Relaxed surfaces of SrLaZrAlO6 (R3)

Miller indices refer to the conventional cell with roughly a = 5.6 Å, c = 13.6 Å. A slab's termination, or an adsorbate's site, needn't be the most stable one. Unless it was free, the lattice is the bulk crystal's, which may come from another functional.

A (02-21) slab (5 Al, 5 La, 30 O, 5 Sr and 5 Zr atoms), relaxed in r2SCAN with the first 20 atoms held:
50
Lattice="5.6077 0 0 -2.8038 9.2077 0 0 0 27.4749" pbc="T T F"
La 0 4.965 11.478
O 3.153 5.038 11.563
O 1.165 0.4 11.756
Zr 0 8.34 12.081
O 1.602 7.101 12.484
O -0.269 2.476 12.601
Sr 2.804 2.496 12.681
O -1.333 7.019 12.942
Al 2.804 5.839 13.279
O 1.289 4.683 13.551
La 2.804 9.142 13.868
O 3.153 0.007 13.954
O 3.969 4.576 14.147
Zr 0 3.309 14.471
O 1.602 2.07 14.874
O 2.535 6.653 14.991
Sr 0 6.673 15.072
O 4.274 1.988 15.333
Al 2.804 0.809 15.669
O -1.515 8.86 15.941
O 0.356 8.059 7.904
O 2.571 2.901 8.003
Sr 0.092 3.147 8.089
O -1.308 5.408 8.639
Al -0.024 6.61 8.74
La 2.721 0.77 9.019
O 0.362 0.88 9.176
O 1.312 5.551 9.254
Zr 2.869 4.185 9.566
O 4.418 2.958 10.157
Sr 2.726 7.667 10.18
O -0.401 7.344 10.332
O 1.414 2.991 10.57
Al 0.007 1.67 10.865
O 4.092 0.469 11.156
La 2.831 4.186 16.154
O 0.416 4.245 16.28
O 1.167 8.826 16.566
Zr 2.76 7.471 16.991
O -1.308 6.126 17.32
Sr -0.017 1.608 17.413
O 2.503 1.693 17.44
Al 0.035 4.922 17.905
O 1.249 6.327 17.868
O 4.214 3.735 18.287
La -0.076 8.493 18.617
O -2.35 8.636 18.568
O 1.106 3.77 18.897
Zr 2.748 2.721 19.141
O 3.085 1.038 20.043

A (01-15) slab (5 Al, 5 La, 30 O, 5 Sr and 5 Zr atoms), relaxed in r2SCAN with the first 17 atoms held:
50
Lattice="5.6077 0 0 2.8038 9.2765 0 0 0 27.4391" pbc="T T F"
O 1.471 0.895 11.548
Zr 2.804 2.398 12.023
O 4.093 3.982 12.501
Sr 5.608 8.305 12.632
O 2.535 8.355 12.565
O 1.165 3.453 12.797
Al 5.608 4.925 13.223
O 4.406 6.34 13.694
La 5.608 1.525 13.777
O 3.153 1.505 13.888
O 7.078 5.934 13.921
Zr 2.804 7.438 14.396
O 5.339 4.118 14.938
O 4.093 9.021 14.874
Sr 2.804 4.068 15.004
O 6.773 8.492 15.17
Al 2.804 0.688 15.595
O 2.967 2.723 7.803
O 5.319 7.934 7.943
Sr 2.845 7.754 8.047
Al 2.834 4.189 8.689
O 7.281 5.544 8.722
La 2.68 0.825 8.979
O 0.346 0.662 9.118
O 4.29 5.101 9.128
Zr 5.65 6.644 9.481
O 6.99 8.092 10.156
Sr 5.587 3.239 10.263
O 2.455 3.433 10.28
O 4.013 7.641 10.43
Al 2.809 9.166 10.809
O 4.388 1.299 11.304
La 2.799 5.842 11.422
O 5.981 5.716 11.454
O 1.55 2.067 16.047
La 5.65 6.463 16.061
O 3.219 6.549 16.216
O 4.206 1.7 16.367
Zr 5.586 3.22 16.925
O 6.989 4.741 17.233
Sr 2.799 9.114 17.285
O 5.308 9.082 17.371
O 3.929 4.293 17.672
Al 2.836 5.809 17.819
O 7.124 7.09 18.265
La 2.717 2.132 18.481
O 6.038 2.09 18.527
O 4.041 6.832 18.773
Zr 5.586 8.014 19.057
O 3.046 0.43 19.965

A (11-20) slab (4 Al, 4 La, 24 O, 4 Sr and 4 Zr atoms), relaxed in r2SCAN with the first 16 atoms held:
40
Lattice="5.5698 0 0 -0.0761 7.9033 0 0 0 26.6737" pbc="T T F"
O 2.786 1.896 11.688
Al 2.786 0.001 11.957
La 5.516 1.951 11.957
Zr 2.735 3.943 11.957
Sr -0.054 5.93 11.957
O 2.722 6.011 12.307
O 1.272 0.242 13.123
O 4.371 3.701 13.246
O 3.995 0.203 13.428
O 1.443 3.776 13.559
O -0.037 5.848 14.492
Sr 2.769 1.978 14.761
Al -0.037 3.952 14.761
La 2.693 5.902 14.761
Zr 5.482 7.895 14.761
O 5.545 2.059 15.111
O 3.555 7.826 8.114
O 1.558 3.993 8.215
La 2.582 5.825 9.015
O 5.436 5.825 8.987
Sr 2.665 2.009 9.117
Zr 5.225 7.863 9.166
O 5.484 2.06 9.296
Al 0.093 3.969 9.292
O 3.938 4.082 10.189
O 1.507 7.689 10.361
O 1.028 4.032 10.835
O 4.25 7.797 10.862
O 3.99 4.168 15.841
O 1.658 7.728 15.861
O 1.207 4.132 16.324
O 4.284 7.797 16.512
O 2.859 1.907 17.43
Al 2.57 7.894 17.425
Zr 3.01 4.013 17.55
La 0.08 1.919 17.567
Sr 0.062 6.004 17.743
O 2.787 6.046 17.768
O 1.173 0.183 18.468
O 4.693 3.833 18.576

A (11-23) slab (5 Al, 5 La, 30 O, 5 Sr and 5 Zr atoms), relaxed in r2SCAN with the first 19 atoms held:
50
Lattice="5.5698 0 0 -2.7468 9.2935 0 0 0 27.8085" pbc="T T F"
O 2.86 6.461 11.684
O 1.65 2.24 11.796
O 4.373 1.981 11.961
Al 2.86 0.823 12.238
O -1.367 8.954 12.589
O 1.275 8.639 12.655
Sr 2.877 4.202 12.835
O 0.101 4.552 12.76
Zr 2.911 7.575 13.422
La 0.13 1.652 14.003
O 2.86 1.386 14.068
O -1.096 6.458 14.18
O 1.627 6.199 14.346
Al 0.113 5.041 14.622
O 1.275 3.563 15.039
O 4.203 3.878 14.973
O 2.924 8.77 15.144
Sr 0.13 8.42 15.22
Zr 2.911 2.5 15.806
O 2.807 0.66 7.747
Zr 0.085 8.306 8.768
La 3.01 2.397 9.266
O -0.23 2.118 9.371
O 1.608 7.227 9.408
O -1.388 7.178 9.452
Al 2.867 5.926 9.985
O 1.577 4.596 10.057
O 4.131 4.578 10.236
O 2.864 0.214 10.375
Sr -2.74 9.283 10.571
Zr 0.13 3.391 10.903
La 0.077 6.678 11.726
La 2.942 5.97 16.418
O 4.508 1.416 16.483
O 0.133 5.601 16.485
O 1.631 1.142 16.734
Al 0.108 0.005 17.058
O 1.494 8.013 17.326
O 2.86 3.756 17.454
O -1.471 7.788 17.466
Sr 0.204 3.282 17.68
Zr 0.179 6.701 18.332
O -0.076 0.629 18.827
La 3.059 0.874 18.852
O 1.856 5.686 19.012
O -1.075 5.243 19.087
Al 2.996 4.337 19.159
Sr 3.031 7.781 19.836
O 0.04 8.074 19.848
O 2.789 2.829 19.943

A (10-14) slab (4 Al, 4 La, 24 O, 4 Sr and 4 Zr atoms), relaxed in r2SCAN with the first 16 atoms held:
40
Lattice="5.6077 0 0 0 7.9037 0 0 0 26.5743" pbc="T T F"
Sr 0 1.844 11.913
O 3.073 1.762 11.929
Zr 2.804 3.81 11.898
La 0 5.769 11.875
O 2.454 5.877 11.905
Al 2.804 7.77 11.911
O 1.333 0.057 13.122
O 4.442 4.048 13.185
O 4.006 7.579 13.39
O 1.515 3.552 13.532
La 2.804 1.79 14.659
O 5.258 1.898 14.689
Al 0 3.792 14.696
O 0.269 5.687 14.714
Sr 2.804 5.769 14.698
Zr 0 7.735 14.683
O 3.659 7.847 8.075
O 1.626 3.653 8.197
Sr 2.659 5.773 9.041
La 2.729 1.931 9.081
O 5.362 1.959 9.1
O 0.068 5.712 9.093
Zr 5.332 7.764 9.109
Al 0.146 3.804 9.241
O 4.03 3.954 10.173
O 1.575 0.056 10.289
O 1.079 3.751 10.787
O 4.329 7.559 10.795
O 1.722 0.005 15.802
O 4.045 3.877 15.767
O 1.208 3.643 16.276
O 4.384 7.596 16.436
O 2.724 5.816 17.438
Al 2.645 7.732 17.354
O 2.976 1.68 17.52
Zr 3.062 3.762 17.454
La 0.156 5.801 17.503
Sr 0.059 1.727 17.572
O 1.162 7.636 18.394
O 4.735 3.927 18.499
